Relaxed point defects in MnCo7 (Fm-3m)

Each is one defect in a periodic cell, named by the atoms that it adds and removes. Nearby atoms may have rearranged, and its site needn't be the most stable one. Unless it was free, the lattice is the bulk crystal's, which may come from another functional.

One Co vacancy (Co55Mn8, net moment 126.1 μB), relaxed in r2SCAN:
63
Lattice="7.0933 0 -7.0933 -7.0933 -7.0933 0 0 7.0933 -7.0933" pbc="T T T"
Co 1.781 1.799 -14.165
Co 0 -1.753 -12.403
Co 1.781 0.021 -12.388
Co 1.781 3.525 -12.439
Co 1.781 1.748 -10.661
Mn 0 -3.545 -10.639
Co 0 0.002 -10.642
Co 3.541 3.544 -10.643
Co 5.316 5.318 -10.637
Co 0 -1.773 -8.867
Co -1.777 -0.003 -8.865
Co 1.777 -0.003 -8.865
Co 0 1.763 -8.887
Co 3.547 1.773 -8.867
Co -1.751 3.539 -8.882
Co 1.751 3.539 -8.882
Co 5.316 3.55 -8.868
Co 3.526 5.32 -8.867
Co 0 -5.309 -8.846
Co -1.781 -5.295 -7.072
Co 0 -3.549 -7.091
Co -1.777 -1.772 -7.096
Co 1.777 -1.772 -7.096
Co -3.552 0.003 -7.09
Mn 0 -0.001 -7.094
Co 3.552 0.003 -7.09
Co -1.768 1.77 -7.096
Co 1.768 1.77 -7.096
Co 0 3.542 -7.089
Mn -3.519 3.555 -7.101
Mn 3.519 3.555 -7.101
Co -1.751 5.335 -7.086
Co 1.751 5.335 -7.086
Mn 0 -7.023 -7.023
Co -1.781 -7.072 -5.295
Co -1.781 -3.568 -5.345
Co -3.547 -1.773 -5.32
Co 0 -1.794 -5.331
Co 3.547 -1.773 -5.32
Co -1.768 -0.003 -5.323
Co 1.768 -0.003 -5.323
Co -3.539 1.773 -5.32
Co 0 1.773 -5.32
Co 3.539 1.773 -5.32
Co -1.768 3.55 -5.317
Co 1.768 3.55 -5.317
Co -1.781 -5.345 -3.568
Mn 0 -3.617 -3.617
Co -1.751 -1.788 -3.554
Co 1.751 -1.788 -3.554
Co 0 0.005 -3.551
Co -3.541 -3.55 -3.55
Co -5.316 -1.775 -3.544
Mn -3.519 -0.008 -3.539
Mn 3.519 -0.008 -3.539
Co -1.768 1.776 -3.543
Co 1.768 1.776 -3.543
Co -3.547 -5.32 -1.773
Co -5.316 -3.544 -1.775
Co -3.526 -1.773 -1.773
Co 0 -1.773 -1.773
Co -1.751 0.007 -1.758
Co 1.751 0.007 -1.758

One Mn vacancy (Co56Mn7, net moment 124.5 μB), relaxed in r2SCAN:
63
Lattice="7.0933 0 -7.0933 -7.0933 -7.0933 0 0 7.0933 -7.0933" pbc="T T T"
Co -1.765 -1.765 -10.648
Co 1.765 -1.765 -10.648
Co 0 0 -10.643
Co -1.765 1.765 -10.648
Co 1.765 1.765 -10.648
Co 3.547 3.547 -10.64
Co -1.765 -3.554 -8.858
Co 1.765 -3.554 -8.858
Co -3.554 -1.765 -8.858
Co 0 -1.768 -8.861
Co 3.554 -1.765 -8.858
Co -1.768 0 -8.861
Co 1.768 0 -8.861
Co -3.554 1.765 -8.858
Co 0 1.768 -8.861
Co 3.554 1.765 -8.858
Co -1.765 3.554 -8.858
Co 1.765 3.554 -8.858
Co 0 -3.549 -7.093
Co -1.768 -1.768 -7.093
Co 1.768 -1.768 -7.093
Co -3.549 0 -7.093
Mn 0 0 -7.093
Co 3.549 0 -7.093
Co 5.372 1.721 -7.093
Co -1.768 1.768 -7.093
Co 1.768 1.768 -7.093
Co 0 3.549 -7.093
Mn 3.547 3.547 -7.093
Co 1.721 5.372 -7.093
Co 0 -5.372 -5.372
Co -5.372 0 -5.372
Co 5.372 0 -5.372
Co 0 5.372 -5.372
Co -1.765 -3.554 -5.328
Co 1.765 -3.554 -5.328
Co -3.554 -1.765 -5.328
Co 0 -1.768 -5.325
Co 3.554 -1.765 -5.328
Co -1.768 0 -5.325
Co 1.768 0 -5.325
Co -3.554 1.765 -5.328
Co 0 1.768 -5.325
Co 3.554 1.765 -5.328
Co -1.765 3.554 -5.328
Co 1.765 3.554 -5.328
Co -3.547 -3.547 -3.547
Mn 0 -3.547 -3.547
Co -1.765 -1.765 -3.539
Co 1.765 -1.765 -3.539
Mn -3.547 0 -3.547
Co 0 0 -3.544
Mn 3.547 0 -3.547
Co -1.765 1.765 -3.539
Co 1.765 1.765 -3.539
Mn 0 3.547 -3.547
Co 0 -1.721 -1.721
Co -1.721 0 -1.721
Co 1.721 0 -1.721
Co 0 1.721 -1.721
Co -5.372 -5.372 0
Mn -3.547 -3.547 0
Co -1.721 -1.721 0
